Relaxed surfaces of Bi2MgO6 (P42/mnm)

Miller indices refer to the conventional cell with roughly a = 4.9 Å, c = 9.8 Å. A slab's termination, or an adsorbate's site, needn't be the most stable one. Unless it was free, the lattice is the bulk crystal's, which may come from another functional.

A (201) slab (32 Bi, 16 Mg and 96 O atoms), relaxed in r2SCAN+rVV10 with the first 54 atoms held:
144
Lattice="4.8226 0 0 0 20.0884 0 0 0 33.0437" pbc="T T F"
O 0.928 19.561 13.082
Bi 2.411 6.15 13.205
O 3.872 12.812 13.348
O 1.483 11.119 13.478
Mg 0 17.773 13.596
O 3.339 4.339 13.714
O 0.951 2.645 13.843
Bi 2.411 9.308 13.986
O 3.895 15.984 14.11
O 1.483 14.25 14.252
Bi 0 0.838 14.376
O 3.362 7.5 14.519
O 0.928 5.807 14.648
Mg 2.411 12.461 14.766
O 3.895 19.115 14.884
O 1.461 17.422 15.014
Bi 0 3.996 15.157
O 3.339 10.673 15.28
O 0.928 8.938 15.423
Bi 2.411 15.615 15.546
O 3.872 2.189 15.689
O 1.483 0.496 15.819
Mg 0 7.15 15.937
O 3.339 13.804 16.054
O 0.951 12.111 16.184
Bi 2.411 18.773 16.327
O 3.895 5.361 16.45
O 1.483 3.627 16.593
Bi 0 10.303 16.717
O 3.362 16.966 16.859
O 0.928 15.272 16.989
Mg 2.411 1.838 17.107
O 3.895 8.492 17.225
O 1.461 6.799 17.355
Bi 0 13.461 17.498
O 3.339 0.05 17.621
O 0.928 18.403 17.764
Bi 2.411 4.992 17.887
O 3.872 11.654 18.03
O 1.483 9.961 18.16
Mg 0 16.615 18.277
O 3.339 3.181 18.395
O 0.951 1.488 18.525
Bi 2.411 8.15 18.668
O 3.895 14.827 18.791
O 1.483 13.092 18.934
Bi 0 19.769 19.057
O 3.362 6.343 19.2
O 0.928 4.649 19.33
Mg 2.411 11.303 19.448
O 3.895 17.958 19.566
O 1.461 16.264 19.695
Bi 0 2.838 19.838
O 3.339 9.515 19.962
O 0.657 0.035 7.12
O 1.82 5.989 7.115
Bi 0.046 12.453 7.303
O 0.018 18.923 7.267
O 3.661 10.898 7.657
O 3.516 2.6 7.974
Mg 2.534 4.277 7.992
O 1.458 9.125 7.964
Bi 0.044 15.841 8.105
O 1.063 0.481 8.363
O 3.852 14.013 8.376
Bi 2.3 7.297 8.527
O 1.419 12.249 8.822
O 3.56 5.65 9.009
O 1.048 3.887 9.22
Bi 2.449 10.42 9.279
O 3.82 17.136 9.314
Mg 4.716 18.919 9.268
Bi 4.7 2.106 9.503
O 1.51 15.419 9.503
O 3.487 8.623 9.691
Mg 2.434 13.596 10.034
O 3.771 0.265 10.13
O 1.038 6.966 10.096
O 1.474 18.493 10.314
Bi 0.022 5.17 10.541
O 3.421 11.841 10.496
O 0.985 10.083 10.744
Bi 2.438 16.739 10.917
O 1.39 1.642 11.009
O 3.825 3.38 10.953
Mg 0.01 8.308 11.262
O 3.408 14.942 11.288
O 0.974 13.28 11.493
Bi 2.363 19.985 11.621
O 3.894 6.547 11.794
O 1.474 4.769 11.956
Bi 0.023 11.456 12.016
O 3.428 18.155 12.089
O 0.93 16.41 12.303
Mg 2.397 2.992 12.394
O 3.862 9.672 12.484
O 1.453 7.965 12.688
Bi 0.003 14.596 12.838
O 3.323 1.215 12.924
O 0.912 7.773 20.119
Bi 2.414 14.48 20.206
O 3.864 1.023 20.356
Mg 4.808 5.996 20.65
O 1.45 19.404 20.56
O 3.342 12.666 20.741
O 1.017 10.922 20.955
Bi 2.434 17.62 21.028
O 3.886 4.219 21.087
O 1.483 2.441 21.25
Bi 4.774 9.092 21.422
O 3.385 15.796 21.55
Mg 2.421 0.679 21.782
O 0.997 14.134 21.756
O 3.801 7.346 22.035
O 1.414 5.608 22.09
Bi 0.026 12.337 22.127
O 3.397 18.994 22.299
Bi 2.433 3.818 22.502
O 1.01 17.236 22.547
O 3.885 10.583 22.73
O 3.449 2.022 22.947
O 1.359 8.723 22.914
Mg 0.023 15.481 23.01
O 1.076 0.365 23.353
Bi 2.289 6.882 23.541
O 3.922 13.657 23.541
O 1.409 11.94 23.729
O 3.46 5.101 23.824
Mg 2.304 10.157 23.776
Bi 0.037 18.656 23.764
O 1.148 3.338 24.034
O 3.83 16.828 24.222
Bi 4.711 1.691 24.517
O 3.475 8.507 24.68
O 1.441 15.063 24.668
Bi 2.455 13.235 24.939
Mg 0.123 4.711 25.052
O 1.105 6.388 25.07
O 3.87 19.951 25.08
O 1.25 18.179 25.387
Bi 2.458 16.624 25.741
O 2.43 10.154 25.776
O 4.231 2.999 25.929
O 3.068 8.953 25.923

A (110) slab (12 Bi, 6 Mg and 36 O atoms), relaxed in r2SCAN+rVV10 with the first 21 atoms held:
54
Lattice="6.8202 0 0 0 9.7504 0 0 0 24.6904" pbc="T T F"
O 3.41 3.263 10.64
O 3.41 6.488 10.64
O 3.41 0 10.672
O 0 0 11.393
O 0 3.263 11.425
O 0 6.488 11.425
Mg 3.41 0 12.738
Bi 0 1.627 12.738
O 2.098 1.613 12.738
O 4.723 1.613 12.738
Bi 3.41 3.249 12.738
Mg 0 4.875 12.738
O 2.066 4.875 12.738
O 4.755 4.875 12.738
Bi 3.41 6.502 12.738
Bi 0 8.124 12.738
O 2.098 8.138 12.738
O 4.723 8.138 12.738
O 0 0 14.082
O 0 3.263 14.05
O 0 6.488 14.05
O 0 2.044 6.455
O 0 3.171 6.92
O 3.41 9.749 7.938
O 3.41 3.225 8.019
O 3.41 6.534 8.011
O 1.322 4.91 9.144
O 5.499 4.91 9.144
Bi 3.41 1.63 9.228
Mg 3.41 4.884 9.189
Bi 3.41 8.121 9.221
O 1.26 8.151 9.186
O 5.56 8.151 9.186
O 1.28 1.56 9.27
O 5.54 1.56 9.27
Bi 0 3.207 9.337
Bi 0 6.524 9.393
Mg 0 9.747 9.405
O 3.41 6.474 14.792
O 3.41 3.24 14.888
O 3.41 9.743 14.912
Mg 0 0.053 16.066
Bi 0 3.236 16.095
Mg 3.41 4.941 16.089
Bi 3.41 1.641 16.221
Bi 0 6.578 16.247
Bi 3.41 8.022 16.152
O 1.237 1.618 16.415
O 5.583 1.618 16.415
O 1.372 8.372 16.406
O 5.448 8.372 16.406
O 1.424 4.643 16.494
O 5.397 4.643 16.494
O 3.41 6.495 17.42

A (104) slab (20 Bi, 10 Mg and 60 O atoms), relaxed in r2SCAN+rVV10 with the first 36 atoms held:
90
Lattice="4.8226 0 0 0 21.6147 0 0 0 25.0871" pbc="T T F"
O 0.928 5.954 10.493
Mg 2.411 13.054 10.56
O 3.895 20.153 10.628
O 1.483 8.851 10.878
Bi 0 15.94 10.924
O 3.362 1.398 10.989
O 0.951 11.75 11.219
O 3.895 4.298 11.331
Bi 2.411 18.823 11.284
Mg 0 0.094 11.648
O 1.483 14.61 11.581
O 3.339 7.194 11.715
Bi 2.411 2.98 12.012
O 0.928 17.506 11.966
O 3.872 10.053 12.077
O 1.461 20.405 12.307
Bi 0 5.864 12.372
O 3.339 12.953 12.418
O 0.928 1.65 12.669
Mg 2.411 8.75 12.736
O 3.895 15.849 12.803
O 1.483 4.546 13.053
Bi 0 11.635 13.1
O 3.362 18.709 13.165
O 0.951 7.446 13.395
Bi 2.411 14.519 13.46
O 3.895 21.608 13.506
O 1.483 10.305 13.756
Mg 0 17.405 13.824
O 3.339 2.89 13.891
O 0.928 13.202 14.141
Bi 2.411 20.291 14.188
O 3.872 5.749 14.252
Bi 0 1.56 14.547
O 1.461 16.101 14.483
O 3.339 8.649 14.594
O 3.319 16.065 7.252
O 2.065 3.292 7.397
O 4.016 18.628 7.634
O 1.435 4.307 7.715
Bi 2.489 11.452 7.76
Mg 4.597 7.348 7.915
O 1.629 7.537 7.937
Bi 4.655 14.681 7.949
O 3.192 21.531 7.99
O 0.699 10.571 8.256
O 3.769 2.93 8.395
O 1.86 13.298 8.44
Mg 2.504 17.383 8.426
Bi 4.672 20.149 8.724
O 3.668 5.885 8.775
O 0.934 16.138 9.036
Bi 2.478 1.476 9.111
O 3.841 8.659 9.137
O 1.554 19.013 9.364
Mg 4.753 4.356 9.474
O 0.777 0.272 9.591
O 3.255 11.42 9.679
Bi 2.412 7.225 9.783
O 3.902 14.38 9.919
O 1.385 3.019 10.166
Bi 0.027 10.156 10.179
O 3.35 17.285 10.273
O 0.93 18.965 14.839
Mg 2.392 4.456 14.913
O 3.934 11.532 15.033
O 1.482 0.274 15.236
Bi 0.005 7.384 15.232
O 3.396 14.433 15.35
O 0.851 3.146 15.623
Bi 2.359 10.279 15.622
O 1.375 5.918 15.844
O 4.001 17.217 15.942
Mg 0.107 13.233 16.031
O 3.361 20.131 16.066
Bi 2.283 15.975 16.38
O 1.316 8.597 16.453
O 3.76 1.467 16.608
O 1.241 11.619 16.701
Bi 0.202 18.941 16.774
O 3.051 4.41 17.012
Mg 2.403 21.57 16.967
O 4.046 7.185 17.156
O 1.049 14.625 17.153
Bi 4.638 3.175 17.432
O 1.667 17.641 17.503
Bi 2.219 6.449 17.625
O 2.917 11.571 17.739
O 3.583 12.614 17.709
O 0.9 20.558 17.797

A (105) slab (24 Bi, 12 Mg and 72 O atoms), relaxed in r2SCAN+rVV10 with the first 42 atoms held:
108
Lattice="4.8226 0 0 0 26.01 0 0 0 25.3073" pbc="T T F"
O 1.461 2.301 10.789
Bi 2.411 6.5 10.846
O 0.951 15.306 10.789
Bi 0 19.505 10.846
O 3.339 10.724 10.902
O 3.895 23.729 10.902
O 0.928 5.12 11.389
Bi 0 9.344 11.446
O 1.483 18.125 11.389
Bi 2.411 22.349 11.446
O 3.362 0.538 11.502
O 3.872 13.543 11.502
O 1.483 7.974 12.014
Mg 2.411 12.189 12.05
O 0.928 20.979 12.014
Mg 0 25.194 12.05
O 3.895 3.399 12.085
O 3.339 16.404 12.085
O 0.951 10.835 12.597
O 1.461 23.84 12.597
Bi 2.411 2.029 12.654
O 3.339 6.253 12.71
Bi 0 15.034 12.654
O 3.895 19.258 12.71
O 0.928 0.649 13.197
O 1.483 13.654 13.197
Bi 0 4.873 13.253
O 3.872 9.072 13.31
Bi 2.411 17.878 13.253
O 3.362 22.077 13.31
O 1.483 3.503 13.822
O 0.928 16.508 13.822
Mg 2.411 7.718 13.857
O 3.339 11.933 13.893
Mg 0 20.723 13.857
O 3.895 24.938 13.893
O 0.951 6.364 14.405
O 1.461 19.369 14.405
O 3.339 1.782 14.518
Bi 0 10.563 14.462
O 3.895 14.787 14.518
Bi 2.411 23.568 14.462
O 4.052 6.665 7.224
Bi 4.781 2.246 7.301
O 3.108 19.755 7.259
O 1.597 1.13 7.747
Bi 4.654 18.591 7.682
Bi 2.42 5.522 7.776
O 3.191 9.44 7.778
O 3.625 15.388 7.766
O 4.042 22.506 7.82
O 0.14 15.338 8
O 0.787 3.962 8.199
Mg 4.639 8.129 8.445
O 3.933 12.302 8.373
O 3.558 25.487 8.399
Mg 2.555 21.174 8.463
O 1.452 6.915 8.99
Bi 2.554 10.845 9.015
O 2.993 15.215 9.003
O 0.917 19.871 9.003
Bi 4.727 23.895 9.042
O 3.885 2.231 9.153
O 0.832 9.68 9.522
O 1.573 22.659 9.533
Bi 2.432 0.765 9.613
Bi 4.802 13.728 9.631
O 3.885 18.001 9.637
O 3.293 5.039 9.656
O 1.598 12.464 10.048
Mg 0.003 3.695 10.199
O 0.985 25.356 10.165
O 3.871 7.894 10.305
Mg 2.459 16.687 10.322
O 3.339 20.877 10.321
O 1.461 9.14 14.974
O 0.958 22.115 14.992
Bi 0.026 0.421 15.083
O 3.444 17.684 15.081
O 3.863 4.662 15.156
Bi 2.479 13.399 15.157
Mg 2.356 3.476 15.623
O 0.948 11.985 15.614
Mg 4.797 16.255 15.673
O 1.463 24.859 15.729
O 4.045 20.297 15.934
O 3.219 7.341 15.986
O 1.427 14.905 16.12
Bi 0.158 6.121 16.292
O 3.91 10.167 16.349
Bi 2.349 19.07 16.256
O 3.341 23.15 16.403
O 1.657 1.721 16.719
O 1.335 4.637 16.906
Bi 2.2 9.043 16.888
Bi 0.174 21.932 16.872
O 3.34 13.076 17.001
O 1.323 17.521 17.082
Mg 4.771 11.699 17.296
O 4.037 16.136 17.485
O 1.616 20.54 17.523
Mg 2.215 24.362 17.499
O 0.801 7.639 17.567
O 3.029 0.182 17.654
O 2.039 1.128 17.844
Bi 2.172 15.62 17.936
O 1.473 10.489 18.064
O 0.772 23.269 18.228

A (102) slab (24 Bi, 12 Mg and 72 O atoms), relaxed in r2SCAN+rVV10 with the first 42 atoms held:
108
Lattice="9.6453 0 0 0 13.715 0 0 0 24.7457" pbc="T T F"
O 1.483 3.569 10.563
O 6.306 3.569 10.563
Bi 0 12.633 10.659
Bi 4.823 12.633 10.659
O 3.362 7.959 10.764
O 8.185 7.959 10.764
O 0.951 0.743 11.127
O 5.773 0.743 11.127
Bi 2.411 9.784 11.232
Bi 7.234 9.784 11.232
O 3.895 5.133 11.328
O 8.717 5.133 11.328
O 1.483 11.6 11.723
O 6.306 11.6 11.723
Mg 0 6.932 11.802
Mg 4.823 6.932 11.802
O 3.339 2.264 11.882
O 8.162 2.264 11.882
O 0.928 8.731 12.277
O 5.751 8.731 12.277
Bi 2.411 4.08 12.373
Bi 7.234 4.08 12.373
O 3.872 13.121 12.478
O 8.695 13.121 12.478
O 1.461 5.905 12.841
O 6.283 5.905 12.841
Bi 0 1.231 12.946
Bi 4.823 1.231 12.946
O 3.339 10.294 13.042
O 8.162 10.294 13.042
O 0.928 3.047 13.437
O 5.751 3.047 13.437
Mg 2.411 12.094 13.517
Mg 7.234 12.094 13.517
O 3.895 7.426 13.596
O 8.717 7.426 13.596
O 1.483 0.178 13.991
O 6.306 0.178 13.991
Bi 0 9.241 14.087
Bi 4.823 9.241 14.087
O 3.362 4.568 14.193
O 8.185 4.568 14.193
O 7.868 0.602 6.851
Bi 9.527 2.276 7.158
O 3.445 10.073 7.165
O 8.176 10.953 7.215
O 3.813 8.786 7.495
O 0.71 4.199 7.672
O 6.501 4.647 7.914
O 8.765 8.243 7.868
Bi 7.556 12.678 7.906
Bi 2.389 13.117 7.861
O 1.471 1.244 8.148
O 7.641 5.332 8.24
O 3.487 5.711 8.334
Mg 9.448 10.03 8.481
Mg 4.877 10.259 8.528
O 5.631 12.194 8.63
O 0.732 12.169 8.721
Bi 2.422 7.41 8.917
O 8.621 2.643 9.012
O 4.038 2.769 8.981
Bi 7.306 7.436 8.97
O 6.344 9.316 9.35
O 1.448 9.379 9.418
Bi 4.794 4.549 9.451
Bi 9.601 4.494 9.532
O 3.296 13.671 9.635
O 8.026 13.611 9.686
O 0.758 6.433 9.841
O 5.706 6.515 9.947
Mg 2.521 1.874 9.971
O 3.873 10.865 10.121
O 8.628 10.868 10.129
Mg 7.252 1.768 10.182
O 0.963 11.075 14.48
O 5.776 11.087 14.522
Bi 7.234 6.379 14.69
O 8.8 1.756 14.758
Bi 2.364 6.353 14.763
O 4.006 1.671 14.853
O 6.331 8.28 15.027
Mg 4.694 3.564 15.108
O 1.443 8.233 15.148
Mg 0.25 3.591 15.205
O 5.652 5.264 15.548
O 8.125 12.492 15.503
O 3.186 12.577 15.559
O 0.923 5.364 15.735
Bi 2.286 0.759 15.792
O 3.819 9.858 15.847
Bi 7.231 0.674 15.859
O 8.739 9.76 15.921
O 1.637 2.534 16.35
Bi 0.237 11.565 16.345
Bi 4.975 11.554 16.386
O 3.435 7.034 16.53
Mg 2.391 8.886 16.715
Mg 7.154 8.955 16.691
O 7.299 6.91 16.832
O 0.78 13.456 16.932
O 5.595 13.35 16.984
O 4.493 3.656 17.227
Bi 5.28 6.081 17.407
O 6.052 10.297 17.535
O 1.391 10.408 17.508
O 5.654 3.105 17.744
O 6.564 4.036 17.999

A (215) slab (32 Bi, 16 Mg and 96 O atoms), relaxed in r2SCAN+rVV10:
144
Lattice="10.7838 0 0 0 14.5382 0 0 0 27.4221" pbc="T T F"
O 8.523 0.686 7.34
O 5.94 2.037 7.355
O 8.722 4.096 7.358
Bi 6.561 0.028 7.734
O 0.527 2.047 7.95
Bi 9.3 2.38 8.157
O 2.734 14.299 8.247
O 4.117 11.26 8.312
Mg 7.451 4.839 8.712
O 3.107 2.747 8.8
O 5.449 4.777 8.846
O 4.165 10.06 8.813
O 5.211 12.184 8.842
O 5.73 7.673 9.016
Bi 5.133 2.769 9.082
Bi 10.572 10.247 9.149
Bi 1.83 1.162 9.315
O 7.529 10.35 9.268
O 5.468 0.558 9.535
O 7.685 13.242 9.536
O 7.417 2.991 9.571
Mg 3.956 13.57 9.562
Bi 7.409 8.368 9.799
O 9.381 1.173 9.899
O 9.53 8.574 9.856
Mg 4.631 6.287 10.031
O 7.959 6.26 10.007
O 0.828 6.379 9.968
O 9.882 3.871 10.057
Mg 9.535 13.763 10.263
O 1.241 9.408 10.408
O 9.997 11.706 10.498
O 0.75 14.156 10.452
Bi 1.092 4.532 10.57
Bi 6.659 11.806 10.568
O 2.944 12.04 10.639
O 1.381 2.484 10.907
O 3.178 4.954 10.891
Bi 3.297 9.939 10.937
O 3.345 0.231 11.064
Bi 8.633 2.595 11.227
O 5.064 2.69 11.202
Mg 0.131 7.85 11.282
O 3.729 7.847 11.277
O 5.384 10.327 11.365
Mg 5.361 0.716 11.613
O 5.616 5.673 11.687
O 7.214 8.173 11.834
O 5.73 13.206 11.9
O 7.328 1.146 12.038
Bi 2.062 13.429 11.962
Bi 7.612 6.121 12.081
O 7.72 11.026 12.194
O 9.248 13.513 12.24
O 9.64 6.56 12.328
O 7.904 4.087 12.433
Bi 4.336 4.184 12.467
O 0.73 4.322 12.594
Bi 9.701 11.502 12.585
O 9.852 1.845 12.732
O 10.11 9.441 12.768
O 1.324 7.258 12.902
O 0.933 11.913 12.867
Mg 1.076 2.318 12.955
O 2.93 9.768 13.014
Mg 6.433 9.645 13.065
O 1.336 0.309 13.297
O 3.048 2.782 13.394
Bi 3.33 7.713 13.391
O 3.332 12.647 13.518
Bi 8.53 0.407 13.57
O 5.006 0.586 13.639
O 3.621 5.672 13.783
Bi 0.097 5.852 13.852
O 5.295 8.15 13.904
O 5.579 3.477 14.028
Bi 5.297 13.084 14.031
O 7.291 5.95 14.125
O 5.697 11.029 14.408
Mg 2.194 11.152 14.358
Mg 7.551 3.941 14.468
O 7.303 13.539 14.52
O 7.694 8.884 14.555
O 9.558 4.414 14.69
O 9.3 11.356 14.654
O 7.897 1.937 14.828
Bi 9.71 9.295 14.837
Bi 4.291 2.075 14.956
O 0.723 2.172 14.989
O 9.77 14.237 15.094
O 10.163 7.284 15.182
O 0.907 9.771 15.228
Bi 1.015 0.138 15.341
O 1.299 5.113 15.385
Bi 6.565 7.368 15.46
O 2.897 7.591 15.522
O 1.413 12.624 15.588
O 3.011 0.586 15.735
Mg 3.266 5.542 15.809
O 3.243 10.47 16.057
Mg 8.496 12.947 16.14
O 4.898 12.95 16.145
O 3.563 3.568 16.22
Bi 10.778 3.664 16.195
O 5.282 6.027 16.358
O 5.449 1.304 16.531
O 7.246 3.775 16.515
Bi 5.33 10.858 16.485
O 5.683 8.757 16.783
Bi 7.535 1.727 16.852
Bi 1.968 8.991 16.854
O 9.414 9.091 16.924
O 7.877 6.641 16.97
O 7.386 11.389 17.014
Mg 9.875 7.034 17.159
O 0.668 -0.001 17.415
O 9.529 2.387 17.365
Mg 3.996 14.51 17.391
O 10.03 5.086 17.523
O 7.799 14.419 17.454
O 9.88 12.223 17.566
Bi 1.218 12.429 17.624
O 1.21 3.268 17.851
O 3.159 5.7 17.887
Mg 4.671 7.227 17.86
O 0.942 7.555 17.886
Bi 6.797 5.097 18.107
O 1.098 10.447 18.154
Bi 3.494 3.49 18.34
Bi 8.839 10.55 18.273
O 2.897 13.124 18.406
O 3.178 1.482 18.576
O 5.52 3.512 18.622
O 3.416 8.613 18.58
O 4.462 10.737 18.609
Mg 1.176 1.419 18.71
O 4.51 9.537 19.11
O 5.893 6.498 19.175
Bi 10.111 3.879 19.265
O 8.1 4.212 19.473
Bi 2.066 6.231 19.688
O 10.689 2.162 20.064
O 2.687 4.222 20.067
O 0.104 5.573 20.082

A (106) slab (28 Bi, 14 Mg and 84 O atoms), relaxed in r2SCAN+rVV10 with the first 48 atoms held:
126
Lattice="4.8226 0 0 0 30.5345 0 0 0 25.2354" pbc="T T F"
Mg 0 7.684 10.772
Bi 0 17.861 10.77
Bi 0 28.041 10.773
O 3.895 1.719 11.08
O 3.895 11.889 11.056
O 3.872 22.05 11.075
O 1.461 6.3 11.238
O 1.483 26.631 11.234
O 1.483 16.46 11.257
Bi 2.411 0.309 11.54
Bi 2.411 10.488 11.543
Mg 2.411 20.666 11.542
O 3.362 4.498 11.845
O 3.339 14.701 11.85
O 3.339 24.871 11.826
O 0.928 9.078 12.004
O 0.951 19.282 12.008
O 0.928 29.442 12.027
Mg 0 3.114 12.312
Bi 0 13.291 12.31
Bi 0 23.47 12.313
O 3.895 7.319 12.596
O 3.872 17.48 12.615
O 3.895 27.683 12.62
O 1.461 1.729 12.778
O 1.483 11.89 12.797
O 1.483 22.06 12.774
Bi 2.411 5.918 13.083
Mg 2.411 16.096 13.082
Bi 2.411 26.273 13.08
O 3.339 10.131 13.39
O 3.339 20.301 13.366
O 3.362 30.462 13.385
O 0.928 4.508 13.544
O 0.951 14.712 13.548
O 0.928 24.872 13.567
Bi 0 8.721 13.85
Bi 0 18.9 13.853
Mg 0 29.078 13.852
O 3.895 2.749 14.136
O 3.872 12.91 14.155
O 3.895 23.113 14.16
O 1.483 7.32 14.337
O 1.483 17.49 14.314
O 1.461 27.694 14.318
Bi 2.411 1.348 14.623
Mg 2.411 11.526 14.622
Bi 2.411 21.703 14.62
O 0.421 10.473 7.029
O 3.244 28.64 7.212
O 1.98 2.032 7.525
O 2.481 23.532 7.565
Bi 4.498 27.151 7.589
O 2.888 1.134 7.717
O 4.287 11.061 7.701
Bi 4.658 6.286 7.815
O 1.194 23.843 7.795
O 4.052 21.144 7.913
O 1.618 15.436 8.128
Mg 4.577 15.434 8.12
O 1.561 5.267 8.155
Bi 2.256 9.406 8.427
Bi 2.526 19.544 8.488
O 3.317 24.089 8.573
Mg 2.331 29.633 8.579
O 3.791 3.893 8.764
O 0.709 8.013 8.788
O 3.723 13.831 8.796
O 0.919 28.286 8.892
O 0.762 18.429 8.96
Bi 0.016 2.056 9.175
Bi 0.077 22.379 9.222
Mg 4.816 12.285 9.339
O 3.795 16.533 9.507
O 3.772 26.641 9.528
O 1.468 10.902 9.647
O 1.694 21.172 9.633
O 3.756 6.397 9.654
O 1.339 0.43 9.771
Bi 2.403 4.833 9.996
Bi 2.402 15.009 9.957
Mg 2.43 25.213 10.085
O 3.3 9.091 10.29
O 3.397 29.478 10.271
O 3.297 19.266 10.393
O 1.112 3.285 10.51
O 1.054 13.53 10.52
O 0.888 23.937 10.465
O 3.41 5.66 14.929
O 3.453 15.858 14.905
O 3.452 25.966 14.885
O 0.97 10.104 15.037
O 0.913 20.371 15.077
O 0.898 30.484 15.1
Bi 4.808 4.206 15.418
Bi 4.797 14.353 15.375
Mg 4.787 24.521 15.419
O 3.891 8.461 15.782
O 1.227 12.688 15.774
O 4.128 18.479 15.794
O 1.419 23.096 15.84
O 4.075 28.583 15.789
O 1.44 2.777 15.855
Mg 2.53 7.098 16.024
Bi 2.409 27.323 16.113
Bi 2.369 17.135 16.19
O 3.201 0.973 16.551
O 3.102 11.207 16.635
O 1.33 5.557 16.701
O 1.35 15.193 16.696
O 3.32 21.143 16.661
Mg 0.084 19.98 16.788
O 1.269 25.744 16.766
Bi 4.803 10.044 16.879
Bi 0.121 30.059 16.988
O 3.936 13.964 17.229
O 3.956 24.26 17.205
Mg 2.676 2.707 17.29
O 4.082 3.904 17.28
O 1.757 28.644 17.485
O 0.602 6.444 17.561
O 1.308 7.632 17.555
Bi 2.136 13.108 17.574
Bi 2.041 23.933 17.677
O 1.743 19.815 17.838
O 2.377 21.074 17.752

A (205) slab (28 Bi, 14 Mg and 84 O atoms), relaxed in r2SCAN+rVV10 with the first 48 atoms held:
126
Lattice="4.8226 0 0 0 31.0118 0 0 0 24.9829" pbc="T T F"
O 3.895 21.776 10.511
O 1.461 8.745 10.583
O 3.339 18.864 10.744
Bi 0 29.305 10.674
O 0.928 5.839 10.86
Bi 2.411 26.41 10.93
O 3.872 15.957 11.021
O 1.483 2.926 11.093
Mg 0 23.512 11.181
O 0.951 0.055 11.341
O 3.339 13.086 11.269
Bi 2.411 20.614 11.433
O 3.895 10.174 11.502
O 1.483 28.16 11.618
Bi 0 17.719 11.688
O 3.362 7.267 11.779
Mg 2.411 14.822 11.939
O 0.928 25.248 11.851
O 3.895 4.396 12.027
O 1.461 22.376 12.1
Bi 0 11.924 12.191
O 3.339 1.483 12.26
Bi 2.411 9.029 12.446
O 0.928 19.47 12.376
O 3.872 29.588 12.537
O 1.483 16.557 12.61
Mg 0 6.131 12.697
O 3.339 26.717 12.785
Bi 2.411 3.234 12.949
O 0.951 13.686 12.858
O 3.895 23.805 13.019
O 1.483 10.779 13.134
Bi 0 0.339 13.204
O 3.362 20.898 13.295
O 0.928 7.867 13.368
O 3.895 18.027 13.543
Mg 2.411 28.453 13.456
O 1.461 4.996 13.616
Bi 0 25.555 13.707
O 3.339 15.114 13.777
O 0.928 2.089 13.892
Bi 2.411 22.66 13.962
O 3.872 12.208 14.053
O 1.483 30.188 14.126
Mg 0 19.762 14.214
O 3.339 9.336 14.301
O 0.951 27.317 14.374
Bi 2.411 16.864 14.465
O 3.801 28.382 7.141
O 0.525 12.08 7.357
O 3.805 25.443 7.407
O 1.88 10.524 7.464
O 4.458 11.243 7.565
O 1.981 16.064 7.579
O 0.938 9.775 7.655
O 3.175 22.444 7.664
Mg 2.075 4.983 7.797
Bi 2.454 29.741 7.757
Bi 4.742 1.724 7.875
O 4.012 19.622 7.947
O 2.914 16.945 7.952
O 0.754 3.673 8.095
O 1.448 6.721 8.084
Mg 4.705 27.046 8.243
Bi 2.584 24.286 8.439
O 1.62 0.94 8.574
Bi 4.666 21.361 8.652
O 3.747 8.409 8.939
Mg 2.457 18.689 8.929
O 1.099 28.707 8.963
Bi 0.088 15.738 9.071
O 0.811 23.21 9.088
O 1.426 25.977 9.08
O 3.371 5.178 9.202
Bi 2.398 12.719 9.425
O 1.526 20.374 9.536
O 3.531 30.493 9.532
O 3.884 2.335 9.643
Bi 2.491 7.1 9.768
Mg 0.015 9.702 9.776
O 0.931 17.515 9.794
O 3.869 27.53 10.023
O 1.513 14.488 10.074
Bi 0.015 4.119 10.2
O 0.842 11.598 10.25
O 3.349 24.594 10.345
Mg 2.425 1.136 10.413
O 3.927 6.362 14.593
O 1.418 24.373 14.647
Bi 0.018 13.921 14.681
O 3.344 3.442 14.832
O 0.958 21.469 14.854
Mg 2.429 11.015 14.982
O 3.944 0.546 15.125
Bi 0.003 8.123 15.222
O 1.319 18.521 15.321
Bi 2.365 5.286 15.488
O 1.085 15.566 15.481
O 1.594 12.799 15.625
O 3.823 25.887 15.586
O 3.218 28.711 15.553
Mg 0.051 2.258 15.712
O 0.912 9.999 15.869
O 3.24 23.053 15.878
O 3.717 20.314 15.963
Bi 2.25 30.571 15.987
O 1.484 7.078 16.19
Bi 0.132 27.617 16.251
O 3.217 17.074 16.419
Mg 2.177 24.853 16.463
O 0.497 4.066 16.567
Bi 0.09 22.044 16.643
O 1.579 1.274 16.72
Mg 4.696 16.073 16.822
O 4.121 14.206 16.888
O 0.758 29.46 16.976
O 3.9 8.459 17.125
O 3.271 11.344 17.068
Bi 2.398 19.197 17.074
O 1.407 26.504 17.285
Bi 2.405 13.175 17.458
O 0.85 23.66 17.471
O 2.436 4.246 17.572
Bi 0.068 10.101 17.723
O 1.129 4.327 17.779
O 0.953 20.595 17.804
